Relaxed structures from a DFT study of interstitial O near the interface of SiO2 on Si(001) under 1.5% biaxial compression

They can include metastable forms and reference structures, such as a clean host or a free molecule. Learned potentials proposed many of the starting structures, and made any amorphous part.

A periodic cell (H6O70Si133, charge -2), relaxed in r2SCAN:
209
Lattice="10.7253 0 0 0 10.7253 0 0.5164 0.1638 30.357" pbc="T T T"
O 2.786 8.077 0.125
O 8.207 2.676 0.224
Si 4.357 4.05 0.614
Si 1.634 6.998 0.597
Si 3.901 9.192 0.611
Si 1.276 1.327 0.721
Si 7.155 1.535 0.779
Si 9.311 3.747 0.819
Si 7.34 7.273 0.778
Si 9.011 8.972 0.769
Si 2.78 5.323 1.846
Si 2.81 0.066 1.959
Si 8.218 5.453 1.988
Si 0.111 8.098 1.988
Si 5.5 8.102 1.97
Si 5.609 2.743 2.068
Si 8.191 10.692 2.134
Si 0.045 2.609 2.205
Si 4.163 6.661 3.284
Si 4.179 1.382 3.359
Si 1.483 4.044 3.365
Si 6.903 4.111 3.43
Si 9.587 6.707 3.415
Si 1.464 9.448 3.363
Si 6.747 9.431 3.456
Si 9.499 1.263 3.563
Si 2.833 2.711 4.747
Si 2.828 8.045 4.671
Si 8.173 8.057 4.749
Si 5.46 0.058 4.822
Si 8.182 2.711 4.818
Si 0.179 5.372 4.794
Si 5.491 5.398 4.767
Si 0.171 10.695 4.863
Si 4.169 4.045 6.148
Si 1.52 6.74 6.131
Si 4.125 9.381 6.13
Si 1.505 1.366 6.164
Si 6.828 1.387 6.187
Si 9.554 4.029 6.17
Si 6.843 6.729 6.153
Si 9.51 9.365 6.18
Si 0.16 2.692 7.548
Si 2.841 5.399 7.526
Si 8.191 5.37 7.521
Si 0.152 8.037 7.53
Si 5.493 8.074 7.522
Si 2.814 10.726 7.534
Si 8.186 10.75 7.537
Si 5.499 2.721 7.554
Si 4.155 1.358 8.894
Si 9.533 1.358 8.93
Si 1.511 4.04 8.898
Si 6.861 4.046 8.931
Si 4.176 6.73 8.93
Si 9.546 6.69 8.898
Si 1.47 9.39 8.921
Si 6.829 9.416 8.907
Si 8.181 8.039 10.235
Si 2.85 2.708 10.284
Si 8.197 2.702 10.32
Si 10.889 5.349 10.275
Si 5.525 5.387 10.307
Si 2.82 8.065 10.313
Si 10.873 10.74 10.302
Si 5.488 10.773 10.278
Si 9.489 9.376 11.617
Si 1.518 1.366 11.655
Si 6.801 1.383 11.683
Si 4.2 4.031 11.689
Si 9.573 4.034 11.695
Si 1.502 6.661 11.672
Si 6.876 6.726 11.677
Si 4.159 9.45 11.672
Si 10.821 8.007 12.954
Si 5.508 8.09 13
Si 8.11 10.69 12.977
Si 10.913 2.667 13.052
Si 5.537 2.754 13.141
Si 2.883 5.356 13.083
Si 8.218 5.373 13.063
Si 2.832 10.786 13.085
Si 9.434 1.321 14.279
Si 1.488 9.276 14.272
Si 4.195 6.816 14.412
Si 6.792 9.401 14.447
Si 4.197 1.395 14.523
Si 1.548 3.989 14.465
Si 6.971 4.05 14.539
Si 9.528 6.737 14.453
Si 10.755 10.568 15.513
Si 10.925 5.39 15.732
Si 2.615 7.896 15.748
Si 8.451 2.748 15.836
Si 5.743 5.662 15.778
Si 8.165 8.081 15.836
Si 5.506 10.747 15.897
Si 3.078 2.901 15.959
O 1.088 0.874 16.214
Si 3.852 9.424 16.975
Si 7.226 1.194 17.066
Si 4.237 4.573 17.054
Si 9.333 9.617 17.104
Si 0.937 1.91 17.449
O 2.515 2.361 17.448
Si 10.366 3.809 17.381
Si 6.809 7.024 17.446
Si 1.546 5.9 17.566
O 8.268 10.756 17.614
O 3.164 5.65 17.654
H 2.994 10.361 17.754
O 5.001 3.947 18.35
O 0.881 4.602 18.323
O 6.711 1.937 18.448
H 9.342 3.705 18.425
O 1.172 7.188 18.512
Si 5.212 8.402 18.528
O 9.886 8.911 18.49
O 0.438 1.036 18.744
Si 6.261 3.327 19.113
O 7.472 4.398 19.236
O 9.454 6.367 19.177
Si 10.517 7.598 19.21
Si 7.884 5.969 19.345
O 5.814 9.677 19.425
O 4.627 7.387 19.716
Si 10.766 1.173 20.29
O 9.168 1.105 20.641
O 5.768 3.037 20.62
O 10.88 7.988 20.748
O 0.595 2.57 20.849
O 7.628 6.323 20.949
Si 5.505 10.235 20.906
O 4.492 0.765 21.015
O 0.717 10.621 21.038
O 3.177 2.995 21.252
Si 4.44 7.521 21.311
Si 4.613 2.315 21.46
O 6.884 10.737 21.569
O 1.433 4.908 21.709
O 2.918 7.158 21.729
Si 10.779 9.296 21.673
Si 8.441 0.249 21.811
Si 1.676 3.295 21.775
O 4.826 9.031 21.763
O 9.195 9.55 21.934
O 5.369 6.498 22.151
Si 6.893 6.025 22.355
Si 2.232 5.987 22.593
O 6.933 4.466 22.83
O 5.104 2.49 23.01
O 0.801 9.07 23.086
O 8.594 0.999 23.24
O 1.428 2.71 23.27
O 3.376 5.15 23.381
O 7.502 6.875 23.608
Si 6.123 3.461 23.814
O 1.314 6.601 23.77
H 1.916 3.09 24.006
Si 0.627 7.975 24.245
O 9.807 7.664 24.48
Si 7.982 1.19 24.708
O 7.103 2.542 24.712
O 5.303 4.356 24.894
Si 3.855 5.052 24.904
Si 8.393 7.094 24.93
O 7.079 10.629 25.154
O 2.739 4.101 25.607
O 3.943 6.499 25.608
O 1.25 8.525 25.613
O 9.211 1.374 25.748
O 8.575 5.693 25.743
O 7.78 8.19 25.96
O 5.289 8.767 26.018
Si 6.766 9.425 26.193
H 2.744 10.494 26.161
O 0.742 2.631 26.461
Si 4.425 7.576 26.713
Si 2.056 9.339 26.745
Si 9.97 2.182 26.911
Si 2.023 3.496 26.914
O 9.158 3.543 27.246
Si 8.822 5.127 27.237
O 3.136 8.291 27.375
O 3.068 2.522 27.665
O 5.191 4.111 27.711
O 6.885 10.025 27.702
O 5.286 6.779 27.835
O 1.65 4.718 27.896
O 10.053 5.955 27.922
O 1.035 9.849 27.884
O 5.354 1.416 28.018
O 7.489 5.344 28.113
O 10.1 1.182 28.18
Si 4.521 2.761 28.323
Si 5.913 5.4 28.404
Si 6.108 0.204 28.795
Si 0.574 5.463 28.843
Si 10.808 10.643 28.912
O 9.732 9.607 29.542
O 1.342 6.663 29.6
O 5.043 10.008 29.594
H 7.58 7.205 29.7
O 7.14 0.885 29.821
O 4.406 3.03 29.915
O 10.724 4.397 29.901
O 5.666 5.306 30.009
H 2.303 2.473 30.118
O 0.923 0.418 30.19

A periodic cell (H6O70Si133, charge -1, net moment 1 μB), relaxed in r2SCAN:
209
Lattice="10.7253 0 0 0 10.7253 0 0.5164 0.1638 30.357" pbc="T T T"
O 2.765 8.086 0.112
O 8.19 2.684 0.217
Si 4.337 4.039 0.634
Si 1.614 7.009 0.591
Si 3.882 9.195 0.608
Si 1.272 1.326 0.736
Si 7.143 1.543 0.781
Si 9.296 3.75 0.815
Si 7.321 7.279 0.78
Si 8.993 8.972 0.773
Si 2.753 5.328 1.838
Si 2.805 0.069 1.966
Si 8.2 5.457 1.982
Si 0.094 8.109 1.988
Si 5.48 8.11 1.963
Si 5.599 2.747 2.079
Si 8.175 10.696 2.129
Si 10.753 2.613 2.201
Si 4.136 6.672 3.273
Si 4.162 1.394 3.362
Si 1.459 4.054 3.355
Si 6.887 4.126 3.428
Si 9.564 6.72 3.408
Si 6.725 9.442 3.445
Si 1.444 9.46 3.362
Si 9.473 1.276 3.559
Si 2.808 2.727 4.735
Si 2.806 8.055 4.663
Si 8.149 8.073 4.733
Si 5.445 0.065 4.814
Si 8.16 2.728 4.811
Si 0.157 5.381 4.782
Si 5.47 5.412 4.756
Si 0.15 10.711 4.856
Si 4.147 4.057 6.132
Si 1.501 6.744 6.119
Si 6.825 6.744 6.138
Si 4.108 9.389 6.115
Si 1.482 1.387 6.154
Si 6.812 1.396 6.172
Si 9.535 4.041 6.156
Si 9.488 9.376 6.164
Si 0.137 2.717 7.535
Si 5.48 2.735 7.524
Si 2.818 5.405 7.509
Si 8.168 5.382 7.491
Si 0.134 8.051 7.502
Si 5.476 8.091 7.502
Si 2.791 10.736 7.505
Si 8.163 10.761 7.515
Si 4.131 1.374 8.86
Si 9.506 1.377 8.907
Si 1.483 4.061 8.894
Si 6.847 4.053 8.895
Si 4.156 6.745 8.906
Si 9.525 6.704 8.87
Si 1.454 9.4 8.892
Si 6.811 9.432 8.887
Si 5.46 0.063 10.245
Si 8.168 8.052 10.201
Si 2.824 2.715 10.254
Si 8.167 2.718 10.299
Si 5.516 5.397 10.263
Si 10.867 5.386 10.274
Si 2.802 8.081 10.287
Si 10.857 10.751 10.262
Si 1.504 1.36 11.622
Si 4.173 4.055 11.629
Si 6.867 6.735 11.63
Si 9.479 9.391 11.573
Si 4.141 9.459 11.642
Si 6.754 1.405 11.653
Si 9.548 4.047 11.665
Si 1.479 6.713 11.672
Si 5.513 8.109 12.949
Si 8.052 10.668 12.904
Si 10.906 2.679 12.996
Si 2.873 5.375 13.034
Si 8.208 5.405 13.033
Si 10.809 8.083 12.968
Si 2.83 0.073 13.068
Si 5.458 2.769 13.098
Si 9.434 1.264 14.153
Si 1.436 9.393 14.331
Si 1.588 3.963 14.398
Si 6.856 4.12 14.448
Si 4.244 6.789 14.359
Si 9.529 6.769 14.422
Si 6.805 9.37 14.429
Si 4.157 1.404 14.534
Si 8.228 2.62 15.593
Si 0.272 5.418 15.62
Si 10.693 10.675 15.597
Si 2.811 8.087 15.664
Si 5.716 5.682 15.824
Si 5.525 10.753 15.834
Si 8.16 8.067 15.853
Si 3.026 2.896 15.986
O 0.716 1.237 16.29
Si 9.622 4.02 16.784
Si 1.79 6.51 17.036
Si 7.171 1.164 17.094
Si 4.195 4.561 17.066
Si 3.955 9.522 17.064
Si 9.292 9.616 17.135
H 8.64 4.923 17.401
O 2.394 2.492 17.511
Si 6.833 6.999 17.501
O 2.977 5.532 17.6
Si 0.864 1.998 17.694
H 3.008 10.458 17.74
O 8.25 10.781 17.656
O 10.54 3.214 17.896
O 6.645 1.986 18.403
O 4.991 4.054 18.401
O 1.108 7.159 18.364
O 9.83 8.873 18.505
Si 5.26 8.396 18.598
O 0.541 0.962 18.883
Si 6.229 3.352 19.15
O 9.508 6.298 19.236
Si 10.52 7.567 19.189
O 7.511 4.334 19.325
Si 7.928 5.915 19.411
O 5.891 9.632 19.507
O 4.555 7.396 19.715
Si 10.798 1.106 20.422
O 5.718 2.997 20.625
O 9.193 1.003 20.694
O 10.993 7.966 20.686
O 0.581 2.529 20.954
O 7.674 6.302 20.996
Si 5.547 10.169 20.998
O 4.533 0.696 21.062
O 0.763 10.572 21.17
O 3.158 2.881 21.319
Si 4.419 7.464 21.33
Si 4.615 2.248 21.514
Si 10.829 9.2 21.711
O 6.919 10.655 21.675
O 1.463 4.841 21.769
O 2.911 7.097 21.773
O 4.842 8.955 21.811
Si 8.489 0.133 21.878
Si 1.683 3.229 21.887
O 9.231 9.421 21.922
O 5.367 6.4 22.077
Si 6.889 5.979 22.379
Si 2.267 5.915 22.663
O 6.948 4.417 22.827
O 5.143 2.43 23.04
O 0.823 8.923 23.119
O 8.701 0.864 23.3
O 1.435 2.659 23.378
O 3.438 5.081 23.404
O 7.414 6.846 23.65
Si 6.168 3.407 23.835
O 1.361 6.499 23.86
H 1.904 3.042 24.126
Si 0.604 7.851 24.299
O 9.779 7.509 24.416
Si 8.04 1.127 24.744
O 7.189 2.494 24.678
O 5.348 4.284 24.924
Si 3.904 4.993 24.941
Si 8.355 7.038 24.951
O 7.091 10.6 25.175
O 2.768 4.063 25.632
O 4 6.454 25.608
O 1.136 8.429 25.689
O 9.247 1.32 25.795
O 8.503 5.64 25.765
O 7.819 8.18 25.969
O 5.312 8.733 26.024
H 2.679 10.401 26.066
Si 6.782 9.398 26.219
O 0.741 2.643 26.479
Si 4.442 7.547 26.719
Si 2.02 9.28 26.743
Si 9.984 2.165 26.949
Si 2.029 3.489 26.948
O 9.136 3.507 27.262
Si 8.8 5.09 27.261
O 3.131 8.249 27.344
O 3.059 2.504 27.7
O 5.173 4.106 27.73
O 6.887 10.007 27.721
O 1.662 4.729 27.907
O 10.047 5.93 27.897
O 5.296 6.768 27.854
O 1.062 9.843 27.907
O 5.358 1.41 28.011
O 10.135 1.183 28.222
O 7.484 5.31 28.16
Si 4.519 2.746 28.343
Si 5.905 5.385 28.435
Si 6.101 0.2 28.802
Si 0.565 5.467 28.841
Si 10.827 10.626 28.94
O 9.735 9.595 29.543
O 1.312 6.68 29.596
O 5.023 10.013 29.59
H 7.551 7.214 29.702
O 7.126 0.887 29.827
O 4.411 3.007 29.934
O 10.709 4.402 29.895
O 5.643 5.301 30.033
H 2.285 2.466 30.12
O 0.933 0.387 30.226

A periodic cell (H6O70Si133), relaxed in r2SCAN:
209
Lattice="10.7253 0 0 0 10.7253 0 0.5164 0.1638 30.357" pbc="T T T"
O 2.77 8.071 0.119
O 8.195 2.671 0.222
Si 4.334 4.035 0.608
Si 1.613 6.991 0.573
Si 3.887 9.185 0.597
Si 1.25 1.326 0.707
Si 7.145 1.526 0.767
Si 9.294 3.745 0.813
Si 7.32 7.264 0.774
Si 8.994 8.958 0.763
Si 2.763 5.321 1.832
Si 2.796 0.066 1.938
Si 8.203 5.452 1.985
Si 0.099 8.093 1.975
Si 5.484 8.102 1.963
Si 5.599 2.738 2.058
Si 8.185 10.689 2.124
Si 0.037 2.617 2.2
Si 4.166 1.381 3.342
Si 4.147 6.659 3.268
Si 1.451 9.45 3.343
Si 1.473 4.053 3.357
Si 6.889 4.11 3.421
Si 9.577 6.71 3.405
Si 6.736 9.435 3.443
Si 9.49 1.266 3.551
Si 2.826 2.718 4.73
Si 2.818 8.051 4.652
Si 8.165 8.066 4.734
Si 5.452 0.067 4.806
Si 8.177 2.72 4.806
Si 0.177 5.389 4.785
Si 5.48 5.404 4.751
Si 0.167 10.702 4.846
Si 1.501 1.374 6.145
Si 9.554 4.046 6.149
Si 4.161 4.054 6.131
Si 6.836 6.737 6.133
Si 1.517 6.758 6.127
Si 4.115 9.386 6.104
Si 6.82 1.398 6.171
Si 9.502 9.38 6.163
Si 8.183 0.042 7.52
Si 0.16 2.708 7.522
Si 5.497 2.739 7.536
Si 2.844 5.412 7.514
Si 8.197 5.39 7.497
Si 0.15 8.068 7.518
Si 5.485 8.086 7.495
Si 2.817 10.736 7.51
Si 4.159 1.365 8.868
Si 9.526 1.391 8.906
Si 1.505 4.054 8.878
Si 6.876 4.061 8.903
Si 4.19 6.739 8.917
Si 9.544 6.72 8.879
Si 1.466 9.428 8.911
Si 6.814 9.434 8.874
Si 2.86 2.723 10.246
Si 10.872 5.361 10.249
Si 8.172 8.075 10.202
Si 5.502 0.073 10.262
Si 10.876 0.081 10.287
Si 8.19 2.72 10.314
Si 5.575 5.41 10.287
Si 2.819 8.08 10.275
Si 4.267 4.006 11.622
Si 1.501 6.669 11.618
Si 4.158 9.467 11.623
Si 9.456 9.454 11.56
Si 1.507 1.449 11.656
Si 6.815 1.396 11.697
Si 9.544 4.07 11.69
Si 6.927 6.747 11.675
Si 10.757 8.031 12.822
Si 5.55 8.138 12.938
Si 2.843 0.109 13.014
Si 2.941 5.333 12.954
Si 8.133 10.738 13.026
Si 10.916 2.783 13.074
Si 8.251 5.408 13.128
Si 5.543 2.746 13.164
Si 1.39 9.362 14.078
Si 9.497 1.388 14.321
Si 4.257 6.771 14.261
Si 1.611 4.118 14.449
Si 4.166 1.37 14.522
Si 9.592 6.824 14.471
Si 6.788 9.401 14.455
Si 6.894 4.139 14.59
Si 2.566 7.881 15.382
Si 0.877 6.131 15.473
Si 10.739 10.532 15.517
Si 8.317 2.716 15.852
Si 3.026 2.869 15.929
Si 5.585 5.682 15.87
Si 8.122 8.053 15.859
Si 5.388 10.638 15.907
O 1.213 0.607 16.307
Si 3.702 9.222 16.999
Si 7.123 1.094 17.147
Si 4.088 4.499 17.128
Si 9.3 9.568 17.111
O 2.423 2.378 17.432
Si 0.989 1.624 17.54
Si 6.764 6.991 17.467
Si 9.981 3.147 17.572
O 8.256 10.73 17.641
Si 1.211 5.626 17.652
O 2.793 5.255 17.806
H 2.817 10.12 17.78
O 10.851 4.475 18.027
O 4.973 3.929 18.365
O 9.952 8.871 18.45
O 6.623 1.88 18.492
O 1.04 6.911 18.628
Si 5.136 8.297 18.551
H 9.248 2.733 18.782
O 0.675 0.781 18.891
Si 6.232 3.307 19.138
O 7.494 4.34 19.138
O 9.33 6.418 19.276
Si 10.457 7.575 19.292
O 5.676 9.647 19.345
Si 7.794 5.929 19.384
O 4.577 7.293 19.741
Si 10.871 1.056 20.398
O 9.259 0.96 20.644
O 5.771 3.075 20.654
O 0.641 2.522 20.823
O 10.881 8.022 20.783
Si 5.498 10.186 20.868
O 4.562 0.763 21.001
O 7.484 6.224 20.963
O 3.194 2.945 21.286
Si 4.381 7.478 21.346
O 0.808 10.588 21.267
O 6.95 10.568 21.43
Si 4.642 2.297 21.504
O 1.439 4.853 21.699
O 4.785 9.003 21.719
Si 8.46 0.172 21.828
Si 1.69 3.243 21.806
O 2.861 7.123 21.763
Si 10.829 9.249 21.831
O 9.251 9.514 22.1
O 5.299 6.478 22.209
Si 6.813 5.981 22.417
Si 2.221 5.917 22.627
O 6.892 4.43 22.885
O 5.133 2.427 23.046
O 8.473 1.031 23.191
O 0.859 8.934 23.209
O 1.4 2.652 23.281
O 3.383 5.077 23.379
O 7.438 6.857 23.629
O 1.306 6.464 23.834
Si 6.11 3.418 23.886
H 1.842 3.029 24.049
Si 0.606 7.821 24.343
O 9.775 7.519 24.445
Si 7.964 1.164 24.713
O 7.094 2.52 24.79
O 5.269 4.307 24.941
Si 3.827 5.014 24.923
Si 8.348 7.036 24.951
O 7.08 10.589 25.139
O 2.698 4.074 25.607
O 3.922 6.475 25.597
O 9.237 1.328 25.697
O 8.482 5.63 25.757
O 1.149 8.324 25.758
O 7.802 8.171 25.969
O 5.3 8.726 25.992
H 2.629 10.366 26.036
Si 6.768 9.394 26.191
O 0.728 2.602 26.465
Si 4.433 7.546 26.701
Si 2.017 9.248 26.763
Si 9.957 2.135 26.892
Si 2.006 3.465 26.927
O 9.125 3.481 27.231
Si 8.792 5.066 27.243
O 3.162 8.27 27.385
O 3.058 2.49 27.663
O 5.173 4.089 27.719
O 6.877 10.006 27.693
O 5.309 6.748 27.808
O 1.65 4.688 27.913
O 10.041 5.902 27.884
O 1.068 9.827 27.93
O 5.349 1.399 28.017
O 10.075 1.127 28.154
O 7.488 5.284 28.163
Si 4.507 2.736 28.325
Si 5.905 5.371 28.409
Si 6.104 0.187 28.787
Si 0.559 5.448 28.828
Si 10.794 10.614 28.916
O 9.718 9.572 29.535
O 1.315 6.662 29.58
O 5.039 9.991 29.587
H 7.561 7.192 29.697
O 7.135 0.865 29.819
O 4.386 3.006 29.92
O 10.707 4.4 29.904
O 5.632 5.301 30.012
H 2.271 2.458 30.088
O 0.861 0.419 30.215

A periodic cell (H6O70Si133), relaxed in r2SCAN:
209
Lattice="10.7253 0 0 0 10.7253 0 0.5164 0.1638 30.357" pbc="T T T"
O 2.772 8.077 0.125
O 8.193 2.679 0.224
Si 4.344 4.034 0.624
Si 1.618 6.997 0.586
Si 3.89 9.189 0.603
Si 1.272 1.315 0.724
Si 7.148 1.532 0.775
Si 9.304 3.746 0.807
Si 7.326 7.269 0.771
Si 9.001 8.963 0.765
Si 2.764 5.321 1.838
Si 2.81 0.065 1.96
Si 8.208 5.453 1.979
Si 0.101 8.098 1.986
Si 5.488 8.1 1.961
Si 5.603 2.738 2.074
Si 8.185 10.689 2.126
Si 0.037 2.608 2.196
Si 4.146 6.662 3.272
Si 4.169 1.384 3.358
Si 1.467 4.048 3.354
Si 6.893 4.118 3.423
Si 9.573 6.71 3.406
Si 6.734 9.434 3.443
Si 1.452 9.454 3.357
Si 9.487 1.266 3.552
Si 2.817 2.718 4.735
Si 2.815 8.048 4.662
Si 8.158 8.063 4.735
Si 5.451 0.061 4.811
Si 8.171 2.717 4.804
Si 0.165 5.377 4.781
Si 5.476 5.406 4.753
Si 0.158 10.705 4.854
Si 4.152 4.056 6.131
Si 1.503 6.744 6.118
Si 6.826 6.74 6.138
Si 4.111 9.39 6.113
Si 1.484 1.383 6.153
Si 6.814 1.395 6.169
Si 9.539 4.039 6.152
Si 9.493 9.375 6.164
Si 0.14 2.713 7.537
Si 5.483 2.73 7.529
Si 2.825 5.406 7.513
Si 8.176 5.38 7.498
Si 0.135 8.046 7.509
Si 5.478 8.088 7.505
Si 2.796 10.737 7.507
Si 8.17 10.763 7.519
Si 4.131 1.373 8.861
Si 9.509 1.377 8.91
Si 1.483 4.064 8.895
Si 6.846 4.055 8.9
Si 4.158 6.746 8.908
Si 9.529 6.701 8.877
Si 1.455 9.402 8.893
Si 6.811 9.435 8.887
Si 5.457 0.066 10.247
Si 8.169 8.053 10.203
Si 2.825 2.716 10.254
Si 8.169 2.716 10.302
Si 5.515 5.401 10.267
Si 10.869 5.386 10.279
Si 2.803 8.083 10.289
Si 10.857 10.756 10.264
Si 1.499 1.368 11.627
Si 4.168 4.062 11.632
Si 6.864 6.741 11.634
Si 9.475 9.399 11.575
Si 4.138 9.466 11.646
Si 6.748 1.408 11.655
Si 9.544 4.052 11.671
Si 1.477 6.722 11.677
Si 8.049 10.675 12.905
Si 10.9 2.68 13.007
Si 2.87 5.382 13.04
Si 8.205 5.413 13.035
Si 5.51 8.114 12.953
Si 10.806 8.091 12.972
Si 2.826 0.081 13.072
Si 5.452 2.773 13.1
Si 9.425 1.267 14.159
Si 1.431 9.404 14.335
Si 1.583 3.97 14.4
Si 6.848 4.129 14.445
Si 4.24 6.797 14.361
Si 9.522 6.78 14.421
Si 6.801 9.38 14.427
Si 4.15 1.412 14.536
Si 8.219 2.628 15.596
Si 10.989 5.426 15.618
Si 10.69 10.689 15.606
Si 2.807 8.096 15.666
Si 5.708 5.686 15.829
Si 5.517 10.758 15.836
Si 8.156 8.078 15.857
Si 3.017 2.899 15.994
O 0.697 1.27 16.281
Si 9.611 4.033 16.785
Si 1.779 6.521 17.038
Si 7.159 1.174 17.099
Si 4.188 4.565 17.074
Si 3.948 9.529 17.072
Si 9.29 9.627 17.144
H 8.622 4.945 17.378
O 2.382 2.497 17.514
Si 6.827 7.008 17.505
O 2.964 5.538 17.587
O 8.243 10.793 17.647
Si 0.848 2.012 17.699
H 2.994 10.473 17.725
O 10.532 3.236 17.897
O 6.627 1.993 18.401
O 4.983 4.063 18.404
O 1.099 7.173 18.358
O 9.822 8.879 18.507
Si 5.254 8.404 18.608
O 0.515 0.965 18.872
Si 6.221 3.359 19.157
O 9.502 6.302 19.224
Si 10.512 7.573 19.195
O 7.509 4.338 19.308
Si 7.926 5.916 19.415
O 5.888 9.641 19.506
O 4.554 7.397 19.713
Si 10.791 1.107 20.421
O 5.716 3.009 20.63
O 9.187 1.007 20.698
O 10.987 7.965 20.688
O 0.586 2.531 20.937
O 7.672 6.3 20.994
Si 5.544 10.176 21.003
O 4.534 0.705 21.057
O 0.761 10.571 21.158
O 3.158 2.888 21.319
Si 4.416 7.466 21.333
Si 4.613 2.254 21.52
Si 10.828 9.203 21.713
O 6.918 10.656 21.677
O 1.458 4.843 21.77
O 2.908 7.095 21.768
O 4.834 8.96 21.806
Si 8.487 0.135 21.884
Si 1.679 3.23 21.884
O 9.231 9.423 21.922
O 5.369 6.405 22.076
Si 6.888 5.979 22.383
Si 2.266 5.914 22.663
O 6.947 4.417 22.827
O 5.144 2.431 23.044
O 0.827 8.927 23.118
O 8.701 0.864 23.305
O 1.425 2.652 23.369
O 3.44 5.081 23.401
O 7.419 6.846 23.648
Si 6.17 3.407 23.838
O 1.366 6.503 23.862
H 1.896 3.026 24.12
Si 0.609 7.855 24.298
O 9.784 7.511 24.414
Si 8.037 1.124 24.748
O 7.191 2.495 24.683
O 5.351 4.286 24.926
Si 3.903 4.989 24.938
Si 8.362 7.037 24.948
O 7.087 10.598 25.175
O 2.77 4.053 25.627
O 3.995 6.447 25.613
O 1.14 8.434 25.69
O 9.241 1.311 25.806
O 8.511 5.637 25.763
O 7.822 8.175 25.969
O 5.313 8.726 26.024
H 2.687 10.405 26.074
Si 6.783 9.391 26.214
O 0.743 2.633 26.479
Si 4.441 7.542 26.718
Si 2.026 9.28 26.743
Si 9.985 2.16 26.95
Si 2.032 3.479 26.94
O 9.142 3.504 27.268
Si 8.803 5.087 27.257
O 3.133 8.248 27.349
O 3.061 2.497 27.699
O 5.177 4.1 27.733
O 6.891 9.998 27.719
O 1.667 4.72 27.903
O 10.049 5.926 27.902
O 5.295 6.764 27.858
O 1.07 9.839 27.914
O 5.363 1.406 28.017
O 10.14 1.182 28.231
O 7.489 5.309 28.159
Si 4.52 2.74 28.34
Si 5.909 5.382 28.428
Si 6.108 0.191 28.796
Si 0.571 5.458 28.832
Si 10.828 10.619 28.936
O 9.735 9.584 29.54
O 1.319 6.669 29.596
O 5.031 10.005 29.592
H 7.562 7.204 29.694
O 7.134 0.87 29.83
O 4.407 3.002 29.936
O 10.723 4.395 29.897
O 5.654 5.294 30.033
H 2.282 2.445 30.098
O 0.922 0.367 30.242
